Relaxed point defects in SnTeGa2 (I-42d)

Each is one defect in a periodic cell, named by the atoms that it adds and removes. Nearby atoms may have rearranged, and its site needn't be the most stable one. Unless it was free, the lattice is the bulk crystal's, which may come from another functional.

Sn in place of one Te atom (Ga64Sn33Te31, charge -2), relaxed in r2SCAN+rVV10:
128
Lattice="12.3205 12.3205 0 -12.3205 12.3205 0 0 12.3205 12.4232" pbc="T T T"
Te -3.079 3.081 0.002
Sn -6.159 6.172 -0.001
Sn -6.163 12.327 -0.001
Te -9.249 15.39 0.009
Te -3.078 21.551 0.002
Te 3.078 21.558 0.008
Sn -0.001 24.653 0.039
Ga -1.417 10.789 1.528
Ga 4.738 10.773 1.541
Ga 1.421 13.855 1.54
Ga -7.589 16.938 1.549
Ga -1.435 16.942 1.539
Ga 4.731 16.937 1.544
Ga -1.406 4.623 1.552
Ga -4.73 7.712 1.556
Ga 1.437 7.696 1.556
Ga -7.597 10.811 1.554
Ga -10.907 13.881 1.613
Ga -4.734 13.865 1.554
Ga 7.591 13.85 1.557
Ga -4.736 20.016 1.558
Ga 1.411 20.019 1.566
Ga -1.416 23.08 1.589
Te -3.08 6.16 3.1
Sn -0.002 9.249 3.098
Sn 6.162 9.248 3.113
Sn -6.174 9.251 3.099
Te -3.077 12.31 3.101
Te 3.083 12.315 3.098
Te 9.225 12.316 3.091
Sn -6.169 15.399 3.113
Sn 0.001 15.408 3.098
Sn 6.166 15.412 3.101
Te -9.249 18.463 3.112
Te -3.077 18.477 3.103
Te 3.086 18.471 3.103
Sn 0.064 21.583 3.149
Te 3.077 24.62 3.112
Sn 12.242 15.394 3.16
Ga -1.534 7.812 4.66
Ga -4.633 10.673 4.658
Ga 1.543 10.668 4.654
Ga -7.734 13.984 4.662
Ga -1.543 13.976 4.653
Ga 4.627 13.975 4.657
Ga -10.78 16.784 4.673
Ga -4.623 16.834 4.65
Ga 1.53 16.838 4.661
Ga 7.7 16.835 4.668
Ga -7.708 20.131 4.651
Ga 4.622 20.131 4.671
Ga -1.552 20.18 4.659
Ga -4.598 22.978 4.662
Ga 1.472 23.101 4.746
Ga -1.49 26.163 4.732
Sn 9.271 15.4 6.145
Sn -3.082 9.25 6.207
Sn 3.082 9.25 6.216
Te 0 12.315 6.211
Te 6.17 12.321 6.204
Sn -3.08 15.412 6.212
Sn 3.079 15.41 6.208
Te -6.167 18.477 6.204
Te -0.004 18.492 6.211
Te 6.165 18.476 6.213
Sn 3.061 21.581 6.156
Sn -0.005 24.648 6.208
Te 6.151 24.638 6.211
Te 0.001 30.794 6.214
Sn -3.069 21.597 6.267
Sn 3.068 27.704 6.274
Ga -4.515 20.027 7.739
Ga -1.524 23.154 7.682
Ga 1.533 26.116 7.674
Ga -4.456 26.188 7.745
Ga -1.653 10.778 7.771
Ga -4.511 13.857 7.753
Ga 1.654 13.864 7.766
Ga -7.802 16.938 7.758
Ga 4.517 16.935 7.772
Ga -1.649 16.953 7.766
Ga -10.668 20.015 7.76
Ga 1.668 20.048 7.754
Ga 7.816 20.02 7.764
Ga -7.802 23.11 7.766
Ga 4.472 23.091 7.763
Ga -1.653 29.227 7.761
Sn -3.08 12.331 9.319
Sn 3.079 12.325 9.323
Te -6.151 15.397 9.324
Te -0.003 15.397 9.323
Sn -9.236 18.481 9.318
Sn -3.084 18.502 9.313
Sn 3.077 18.486 9.306
Sn 9.251 18.476 9.304
Te -6.159 21.558 9.321
Te -0.001 21.55 9.323
Te 6.163 21.553 9.317
Sn -3.056 24.577 9.259
Sn 3.07 24.717 9.265
Te -6.148 27.707 9.31
Te 0.019 27.72 9.319
Te 0.004 33.878 9.322
Ga 1.567 23.228 10.821
Ga -1.557 26.055 10.82
Ga -1.535 13.742 10.884
Ga -4.613 17.059 10.867
Ga 1.548 17.058 10.877
Ga -7.706 19.916 10.87
Ga -1.524 19.915 10.861
Ga 4.62 19.904 10.866
Ga -10.788 23.227 10.889
Ga -4.617 23.248 10.859
Ga 7.701 23.209 10.871
Ga -7.699 26.08 10.871
Ga 4.62 26.051 10.863
Ga -4.619 29.375 10.865
Ga 1.524 29.373 10.862
Ga -1.546 32.225 10.87
Sn -0.003 18.493 12.422
Sn 6.159 18.482 12.422
Te -3.081 21.562 12.412
Te 3.081 21.557 12.417
Sn 0.005 24.648 12.383
Sn 6.163 24.651 12.421
Te -3.078 27.706 12.412
Te 3.081 27.717 12.413
Sn 0.005 30.809 12.421
